Relaxed structures: amorphous Si50Bi16Te34 oxide

A learned potential made each cell by melting and quenching, and DFT then relaxed it at 0 K.

A cell of the glass, with its volume free (Bi6O67Si17Te12), relaxed in r2SCAN+rVV10:
102
Lattice="11.4742 0 0 0 11.4742 0 0 0 11.4742" pbc="T T T"
O 2.843 3.027 0.183
O 8.268 6.191 0.369
O 6.429 11.392 0.365
Te 9.459 2.007 0.781
O 3.411 5.501 0.944
O 8.896 10.526 0.886
O 6.011 4.952 1.096
Si 4.897 6.13 1.083
O 0.059 10.126 1.206
O 9.799 3.819 1.413
O 4.318 0.797 1.458
O 9.891 8.123 1.51
Si 10.031 9.717 1.721
Si 5.517 11.249 1.706
O 4.981 9.704 1.879
O 10.518 1.178 2.012
O 1.758 1.077 2.143
O 7.892 2.087 2.065
Bi 3.343 2.541 2.235
O 11.026 5.88 2.311
Bi 8.573 6.764 2.409
O 7.242 8.409 2.355
O 4.971 7.035 2.467
Si 10.761 4.335 2.65
O 0.633 3.419 2.741
Si 5.688 8.48 2.718
O 6.406 0.086 3.018
O 9.952 10.114 3.274
Si 7.374 1.362 3.388
Te 0.609 1.628 3.55
O 2.703 8.58 3.677
O 2.261 5.733 3.954
O 9.922 4.275 4.075
O 6.437 2.388 4.202
Te 1.072 7.086 4.22
Te 3.026 10.322 4.211
O 8.556 0.74 4.308
O 5.557 8.894 4.306
O 2.32 1.971 4.43
O 1.127 10.728 4.407
Si 9.246 10.772 4.569
O 8.11 9.692 4.976
O 4.577 3.773 5.41
Bi 4.153 5.871 5.44
O 0.321 3.377 5.544
Si 10.699 4.532 5.513
O 11.343 6.045 5.481
Si 6.612 9.396 5.462
Si 6.038 3.074 5.614
O 10.353 10.997 5.719
O 1.834 7.655 5.973
O 7.154 4.118 6.102
O 2.964 10.305 6.1
O 5.94 10.738 6.072
Te 0.698 10.623 6.363
O 6.717 8.186 6.495
Bi 2.096 2.855 6.592
O 5.841 1.855 6.711
O 0.978 0.889 6.871
O 9.825 4.519 6.877
O 2.648 5.311 6.861
Si 6.244 0.376 7.23
O 5.258 6.138 7.294
O 7.846 0.326 7.504
O 7.959 6.19 7.608
Te 1.4 6.735 7.633
Si 6.552 7.014 7.602
O 0.097 8.31 7.784
Te 8.256 4.344 7.902
Te 3.861 9.428 8.263
O 9.585 9.922 8.277
O 0.582 3.169 8.379
O 2.722 7.805 8.532
O 5.344 11.428 8.507
O 10.07 1.113 8.643
Si 8.972 11.391 8.591
O 3.426 2.352 8.757
Te 4.83 3.788 8.912
O 2.62 10.626 8.886
O 6.353 7.796 8.986
Si 10.625 8.863 8.973
Te 0.316 1.674 9.404
O 6.413 5.021 9.713
O 9.033 4.755 9.763
O 3.667 4.874 9.91
O 10.026 7.709 9.864
O 0.019 9.953 9.932
O 8.214 11.309 10.016
Bi 4.165 0.903 10.138
O 4.549 9.28 10.098
O 5.594 2.564 10.17
Si 5.828 8.289 10.403
O 1.226 5.079 10.847
O 11.052 2.443 10.937
O 7.103 9.048 11.036
Te 7.519 4.547 11.187
Si 2.688 4.6 11.22
Bi 10.885 6.229 11.245
Te 1.267 9.588 11.319
Si 7.681 10.512 11.296
O 5.262 7.17 11.379
O 1.094 7.774 11.428

A cell of the glass, with its volume free (Bi6O65Si17Te11), relaxed in r2SCAN+rVV10:
99
Lattice="11.4006 0 0 0 11.4006 0 0 0 11.4006" pbc="T T T"
O 0.108 0.154 0.071
O 1.55 8.162 0.104
O 2.465 10.516 0.187
Bi 0.89 6.134 0.325
O 5.111 3.944 0.402
Si 6.207 2.775 0.592
O 1.022 2.489 0.664
Bi 8.829 5.161 0.733
Bi 9.995 1.704 0.897
Si 4.026 4.979 0.979
O 7.626 3.366 1.075
Te 8.288 10.326 1.235
O 9.97 9.6 1.534
O 3.148 1.407 1.631
Bi 5.501 7.965 1.582
O 5.794 1.683 1.709
Bi 0.664 10.021 1.689
O 2.935 4.207 1.901
O 4.743 6.082 1.897
O 7.659 6.601 1.999
Te 1.766 2.789 2.377
O 0.29 4.174 2.351
O 0.858 6.768 2.398
O 8.669 0.482 2.509
Si 4.497 1.114 2.463
O 4.809 10.936 2.735
O 0.274 0.479 2.878
O 9.709 5.687 3.095
O 4.179 8.492 3.224
Si 8.397 6.585 3.456
Te 0.225 5.654 3.792
O 4.164 1.863 3.883
Si 4.283 9.948 3.908
Te 8.254 1.877 4.004
O 8.845 8.041 4.029
O 10.609 10.005 4.343
Si 11.087 0.156 4.367
O 6.714 0.925 4.37
O 2.829 10.471 4.413
O 5.868 3.753 4.499
O 2.35 5.536 4.473
O 7.5 5.849 4.58
O 0.004 7.52 4.656
O 9.894 1.165 4.775
Si 10.177 8.535 4.854
O 5.02 6.349 5.024
Si 6.162 5.186 5.206
Te 3.223 6.949 5.231
O 5.297 9.929 5.213
O 0.838 0.358 5.5
Te 5.136 2.17 5.483
Si 2.349 11.251 5.783
O 8.115 2.506 5.935
O 3.78 3.575 6.092
O 3.348 0.998 6.267
O 9.838 8.595 6.445
O 6.36 4.89 6.785
O 2.34 10.048 6.907
Te 5.318 9.259 7.033
O 8.903 0.087 7.087
O 3.124 6.63 7.108
Si 8.657 1.689 7.219
O 7.127 8.83 7.178
O 1.411 4.311 7.278
O 11.063 6.456 7.381
Te 3.017 3.08 7.744
Si 10.562 7.96 7.734
O 9.898 2.48 7.888
O 5.666 10.857 7.927
O 4.912 2.383 8.249
Si 0.552 5.338 8.167
O 0.4 8.858 8.214
Te 7.202 5.704 8.335
O 7.432 1.654 8.352
Si 1.66 9.837 8.368
Bi 7.789 10.503 8.58
O 3.763 4.528 8.806
O 5.679 6.649 8.787
O 9.443 8.015 8.926
O 1.229 11.233 9.022
Si 6.272 2.559 9.069
O 10.871 4.578 9.118
Te 3.493 6.366 9.082
O 1.506 6.153 9.221
Si 10.56 2.983 9.275
O 6.86 4.092 9.269
O 2.785 9.128 9.316
O 0.56 2.215 9.535
O 7.984 6.334 10.41
O 9.566 2.885 10.534
Si 9.003 7.664 10.477
Te 1.638 0.966 10.589
O 6.202 1.977 10.577
O 8.157 8.941 10.998
Si 2.815 9.054 10.97
O 3.179 5.666 11.171
O 8.701 0.193 11.305
O 4.261 8.473 11.336
O 10.218 7.098 11.378

A cell of the glass, with its volume free (Bi4O64Si17Te12), relaxed in r2SCAN+rVV10:
97
Lattice="11.1947 0 0 0 11.1947 0 0 0 11.1947" pbc="T T T"
O 0.035 3.863 0.063
Si 4.37 10.238 0.053
Si 1.712 11.177 0.119
O 1.012 1.401 0.392
O 8.615 4.366 0.388
O 3.759 8.746 0.428
Si 6.977 4.407 0.565
O 3.24 0.032 0.674
Te 10.117 9.497 0.686
Si 6.738 9.047 0.79
O 0.92 9.925 0.771
O 5.802 10.385 0.831
O 9.822 0.104 0.91
O 2.398 6.093 0.856
Si 0.222 2.595 1.078
O 6.433 3.014 1.204
O 8.201 9.34 1.301
O 6.504 5.585 1.533
O 9.895 2.457 1.693
O 5.988 7.983 1.771
O 3.717 2.974 1.942
O 0.001 5.726 2.2
Si 1.544 6.074 2.284
Si 5.329 2.764 2.368
O 1.061 3.051 2.386
O 10.458 8.826 2.46
Te 8.805 1.167 2.643
O 5.527 1.245 2.871
O 1.664 7.626 2.879
O 8.356 7.062 2.954
Te 3.224 8.63 3.109
Bi 9.456 4.644 3.341
O 2.388 5.117 3.345
Te 6.315 6.856 3.28
O 4.219 7.059 3.251
Te 2.574 3.252 3.45
Si 9.46 8.101 3.516
O 5.428 3.836 3.583
O 10.368 0.785 3.686
O 8.269 2.651 3.684
O 1.96 0.671 3.909
O 6.181 8.66 4.211
O 8.774 9.356 4.297
Te 4.909 0.228 4.445
O 10.348 7.213 4.574
O 6.797 0.045 4.766
O 10.777 3.878 4.813
Te 0.499 0.142 4.875
O 2.762 8.892 4.959
O 7.941 5.059 5.157
O 4.625 1.73 5.47
Bi 6.296 3.449 5.479
Te 7.339 9.482 5.542
O 5.144 5.265 5.925
O 0.456 1.659 6.021
Si 10.838 3.079 6.193
Si 10.632 7.117 6.173
O 4.743 10.087 6.332
O 7.494 7.433 6.352
Si 3.51 9.043 6.422
O 9.052 10.811 6.443
Si 8.063 5.947 6.53
O 0.92 6.552 6.463
O 10.391 8.559 6.804
O 9.376 2.734 6.904
O 9.661 6.027 6.874
O 4.016 7.571 6.876
Si 4.276 5.974 7.073
O 0.561 3.935 7.221
O 2.889 5.149 7.294
O 2.349 9.674 7.384
Si 1.314 5.338 7.473
Si 9.759 9.86 7.541
O 7.466 5.119 7.813
O 11.118 10.668 8.024
O 5.661 3.215 8.054
Te 8.976 1.565 8.418
O 6.695 0.571 8.54
O 5.077 5.823 8.506
Bi 6.518 9.5 8.615
Si 1.287 9.952 8.568
Si 6.185 4.617 8.691
Te 4.906 1.394 8.771
O 8.753 9.563 8.779
O 0.805 5.7 9.004
O 0.75 8.545 9.184
O 10.459 2.302 9.448
O 8.11 2.958 9.383
O 2.964 7.108 9.625
O 4.663 10.422 9.649
O 1.859 10.946 9.698
Te 9.76 4.074 10.017
O 6.355 4.711 10.295
Te 1.243 7.049 10.296
O 4.887 1.975 10.457
O 6.551 8.354 10.511
Bi 4.476 6.78 11.163

A cell of the glass, with its volume free (Bi6O65Si17Te11), relaxed in r2SCAN+rVV10:
99
Lattice="11.4167 0 0 0 11.4167 0 0 0 11.4167" pbc="T T T"
Si 8.561 4.927 0.02
Si 9.687 7.823 0.149
Si 10.055 0.248 0.426
O 4.69 1.41 0.435
O 9.709 4.003 0.701
O 1.911 0.525 0.976
O 7.258 5.122 1.002
Te 3.709 7.329 1.028
O 8.488 8.556 0.993
Si 5.666 4.703 1.061
O 3.052 4.047 1.176
Si 1.55 4.696 1.159
O 10.93 7.615 1.228
O 9.838 1.519 1.42
O 0.794 3.082 1.41
O 2.189 6.367 1.427
O 10.448 10.439 1.432
O 5.016 6.108 1.67
Bi 3.554 2.195 1.988
Te 10.482 3.122 2.173
O 5.483 3.547 2.181
O 0.283 5.233 2.21
Bi 1.164 10.375 2.305
O 7.603 10.662 2.35
O 9.254 6.082 2.489
Si 10.826 6.566 2.475
O 3.561 8.269 2.677
Te 8.84 9.337 2.706
O 6.941 1.413 2.853
O 5.303 10.235 2.92
O 8.11 3.958 3.441
O 7.545 8.054 3.425
Te 7.667 6.089 3.51
Si 6.406 11.338 3.458
O 0.441 0.459 3.554
Si 4.081 9.48 3.708
O 2.867 10.56 3.806
O 11.061 7.312 3.857
Te 6.652 2.905 4.015
O 2.722 3.853 4.131
O 5.117 0.938 4.292
O 9.639 0.031 4.934
O 7.129 10.881 4.87
Si 11.134 0.7 4.973
O 8.625 6.15 5.119
Te 3.437 1.124 5.224
O 11.015 2.302 5.171
O 4.42 8.875 5.154
O 7.825 2.001 5.293
O 0.494 9.013 5.386
Si 8.22 0.449 5.605
Te 0.748 7.072 5.553
Te 2.875 4.159 5.918
O 0.591 4.744 5.89
O 4.242 2.747 6.066
O 0.492 0.115 6.289
O 3.8 0.082 6.669
O 1.804 2.667 6.717
Si 9.01 6.445 6.667
O 10.602 6.857 6.671
Te 11.386 3.285 6.915
Te 1.423 9.881 6.863
Bi 5.236 9.621 7.025
O 8.12 0.263 7.193
O 1.648 7.689 7.238
O 8.29 7.743 7.308
O 8.618 5.1 7.486
O 5.673 7.629 7.607
Te 6.336 1.595 7.982
O 7.633 2.923 8.132
O 0.15 9.598 8.239
O 5.793 4.57 8.418
Si 7.054 7.626 8.441
O 3.615 9.462 8.429
O 0.693 4.198 8.579
Si 7.478 4.65 8.672
Bi 8.846 10.366 9.075
O 7.29 6.275 9.25
O 6.722 0.296 9.339
O 5.038 2.287 9.271
O 3.225 4.246 9.283
Bi 0.572 7.695 9.251
O 7.22 8.992 9.328
Si 4.795 3.884 9.494
Si 1.707 3.867 9.786
Si 3.124 9.819 9.92
O 2.254 11.213 9.851
O 8.129 4.151 10.113
O 1.723 2.315 10.284
O 10.171 8.665 10.288
O 2.1 8.625 10.442
O 11.267 0.511 10.774
Si 1.458 0.813 10.826
O 5.203 4.391 10.982
O 1.206 4.885 10.968
O 4.317 9.912 11.012
O 8.724 11.325 11.012
O 9.256 6.347 11.112
Bi 5.96 11.254 11.401

A cell of the glass, with its volume free (Bi6O67Si17Te12), relaxed in r2SCAN+rVV10:
102
Lattice="11.5123 0 0 0 11.5123 0 0 0 11.5123" pbc="T T T"
O 1.108 3.109 0.214
O 7.806 3.372 0.223
O 1.262 6.789 0.332
Bi 9.809 10.893 0.293
Te 6.335 0.235 0.38
Bi 4.688 8.468 0.522
O 0.846 9.882 0.474
Te 9.868 6.705 0.585
Si 2.352 3.77 1.005
O 10.24 3.485 1.218
O 8.967 8.227 1.264
Si 8.69 3.884 1.432
O 5.521 5.004 1.388
O 7.349 10.203 1.43
O 8.703 5.537 1.607
O 3.41 10.608 1.571
Te 1.696 11.253 1.617
O 3.312 2.682 1.795
Si 1.256 6.429 1.903
O 6.746 1.209 1.953
O 1.858 4.922 2.035
O 6.488 7.768 2.158
Si 7.704 8.841 2.198
O 11.149 6.485 2.278
O 10.42 11.236 2.427
O 8.03 3.369 2.826
O 1.911 7.602 2.785
Si 6.957 2.177 3.247
Bi 6.163 5.846 3.22
O 4.176 6.65 3.21
O 1.199 10.296 3.192
O 1.548 1.92 3.521
O 5.537 2.921 3.549
Te 3.594 2.194 3.608
O 8.215 9.197 3.694
Si 11.166 10.693 3.733
O 8.693 6.861 3.949
Te 3.374 8.154 3.968
Te 10.15 5.528 4.084
O 3.297 3.883 4.356
O 7.559 1.385 4.506
O 10.517 9.448 4.519
O 0.71 5.247 4.621
Si 9.321 8.293 4.653
O 11.445 0.306 4.864
Si 0.636 1.765 4.874
O 10.878 2.794 4.972
O 10.686 7.12 5.088
O 4.97 8.092 5.419
O 2.303 7.588 5.47
O 5.112 5.364 5.631
Si 3.895 4.314 5.832
O 9.453 4.821 5.79
Bi 7.474 11.243 5.792
O 1.632 2.025 6.104
Te 1.032 6.268 6.13
O 8.625 8.536 6.129
O 5.314 0.196 6.264
Si 10.336 3.549 6.295
O 2.62 5.146 6.554
O 4.12 3.072 6.807
Te 4.943 7.022 6.963
O 9.37 2.624 7.183
O 0.038 4.189 7.184
O 6.826 6.832 7.154
O 9.647 11.38 7.158
Si 8.047 7.873 7.501
O 7.388 0.903 7.623
O 0.983 10.654 7.551
Te 5.084 1.073 7.899
Bi 1.872 3.103 7.897
Te 10.717 9.962 7.857
O 3.142 0.746 8.004
O 4.851 8.618 8.142
O 9.229 7.156 8.305
O 7.397 9.192 8.259
Si 1.69 0.226 8.557
Te 8.906 1.495 8.612
O 0.732 1.499 8.743
Si 5.938 9.46 8.997
O 5.491 11.03 9.013
Te 9.795 5.263 9.064
O 7.625 2.917 9.173
O 11.462 5.951 9.449
O 0.791 8.568 9.574
O 10.441 10.541 9.581
Bi 1.974 6.771 9.908
O 1.983 11.038 9.989
O 10.453 3.499 10.09
O 5.787 4.421 10.33
Si 6.764 3.139 10.532
Si 1.604 9.578 10.545
O 8.822 5.844 10.614
O 6.073 9.053 10.553
O 2.973 8.72 10.715
O 5.793 1.889 10.92
O 7.981 0.429 11.019
O 4.472 6.618 10.99
Si 11.026 2.791 11.44
O 3.347 4.373 11.376
O 10.816 1.204 11.462
Si 4.831 5.111 11.461

A cell of the glass, with its volume free (Bi4O64Si17Te12), relaxed in r2SCAN+rVV10:
97
Lattice="11.2489 0 0 0 11.2489 0 0 0 11.2489" pbc="T T T"
O 4.875 8.603 0.044
O 0 9.194 0.064
O 7.049 6.269 0.551
O 7.343 9.591 0.716
O 4.512 5.137 0.917
O 0.049 3.14 1.11
Si 5.891 1.345 1.241
Te 1.365 10.043 1.379
Bi 9.427 1.329 1.549
O 5.1 11.166 1.482
Te 5.788 9.339 1.606
O 5.057 2.656 1.697
Te 3.363 4.026 1.895
O 9.464 5.741 1.9
O 7.328 1.334 1.954
O 2.191 8.371 2.022
O 2.38 5.754 2.312
Te 7.628 5.781 2.281
O 2.222 0.287 2.414
O 11.241 10.068 2.642
O 9.208 3.189 2.788
Te 10.767 4.26 2.809
Te 9.45 8.732 2.804
O 7.615 7.551 2.966
Si 2.199 7.136 3.118
O 8.567 10.258 3.325
O 4.247 4.421 3.574
O 0.399 2.668 3.673
Si 2.846 0.582 3.869
O 3.691 1.955 3.894
O 0.753 7.16 3.852
O 3.401 7.378 4.148
Te 5.356 2.995 4.216
O 3.781 10.555 4.253
O 9.774 8.189 4.614
O 10.103 5.24 4.669
Bi 8.191 0.813 4.913
O 6.386 4.67 4.861
O 1.67 0.745 4.99
Si 0.535 1.912 5.078
O 6.289 11.015 5.112
Te 11.041 6.663 5.434
Si 4.872 10.38 5.439
O 10.435 1.135 5.554
Si 3.937 7.555 5.647
O 5.065 8.748 5.574
O 1.39 5.499 5.907
O 4.898 2.796 6.081
Si 6.1 5.555 6.184
O 4.613 6.21 6.207
O 0.905 2.925 6.26
O 7.151 6.767 6.295
Te 7.656 8.635 6.261
O 7.519 2.27 6.366
O 2.744 8.063 6.621
O 8.9 10.659 6.614
O 4.182 11.03 6.753
Si 1.042 4.342 6.983
Si 6.239 2.918 7.055
Te 10.734 10.917 7.122
O 6.306 4.518 7.454
O 10.853 4.801 7.626
O 8.919 8.006 7.554
O 6.657 9.461 7.646
Si 3.278 0.014 8.043
O 2.436 1.39 8.032
O 2.145 4.058 8.159
Si 2.775 8.449 8.206
O 10.453 1.155 8.31
O 2.289 10.019 8.307
O 5.926 2.115 8.419
O 8.905 3.259 8.637
O 4.369 8.523 8.64
O 10.727 9.732 8.66
Si 9.827 4.565 8.869
Si 2.373 2.696 9.007
O 8.829 5.832 9.037
Si 8.48 7.394 9.019
O 1.917 7.461 9.098
O 4.321 0.176 9.317
Te 8.787 1.405 9.334
O 6.839 7.418 9.316
Te 5.926 9.12 9.506
Si 5.008 1.621 9.629
O 4.383 6.008 9.619
O 3.812 2.717 9.829
O 1.162 2.482 10.063
O 9.135 8.338 10.133
O 10.719 4.551 10.204
Si 10.172 9.607 10.191
Bi 5.913 4.973 10.456
O 9.477 11.052 10.555
O 6.028 1.493 10.854
Bi 2.864 6.686 10.891
O 9.034 2.317 10.957
Si 0.629 3.746 10.972
O 1.924 4.696 11.162
